Relaxed surfaces of AsSSc2 (I41/amd)

Miller indices refer to the conventional cell with roughly a = 5.3 Å, c = 10.7 Å. A slab's termination, or an adsorbate's site, needn't be the most stable one. Unless it was free, the lattice is the bulk crystal's, which may come from another functional.

A (001) slab with N added as an adsorbate (4 As, 1 N, 4 S and 8 Sc atoms), relaxed in RPBE with the first 8 atoms held:
17
Lattice="5.4106 0 0 0 5.4106 0 0 0 23.0206" pbc="T T F"
As 0 0 5.968
S 2.705 2.705 6.19
Sc 2.705 0 6.442
Sc 0 2.705 6.353
Sc 0 0 8.898
As 0 2.705 8.944
Sc 2.705 2.705 8.883
S 2.705 0 8.965
Sc 2.734 0.014 11.597
As 2.685 2.721 11.628
Sc 5.391 2.672 11.63
S 0.023 5.385 11.609
S 5.299 2.56 14.211
Sc 0.272 5.249 14.306
Sc 2.583 2.948 14.366
As 2.987 0.264 14.579
N 1.757 4.472 15.397

A (001) slab (4 As, 4 S and 8 Sc atoms), relaxed in RPBE with the first 8 atoms held:
16
Lattice="5.4106 0 0 0 5.4106 0 0 0 23.0206" pbc="T T F"
As 0 0 5.968
S 2.705 2.705 6.19
Sc 2.705 0 6.442
Sc 0 2.705 6.353
Sc 0 0 8.898
As 0 2.705 8.944
Sc 2.705 2.705 8.883
S 2.705 0 8.965
S 5.409 0 11.558
As 2.705 2.705 11.579
Sc 5.41 2.706 11.633
Sc 2.704 5.41 11.618
Sc 5.398 5.399 14.075
Sc 2.692 2.697 14.165
S 5.399 2.694 14.321
As 2.692 5.401 14.546
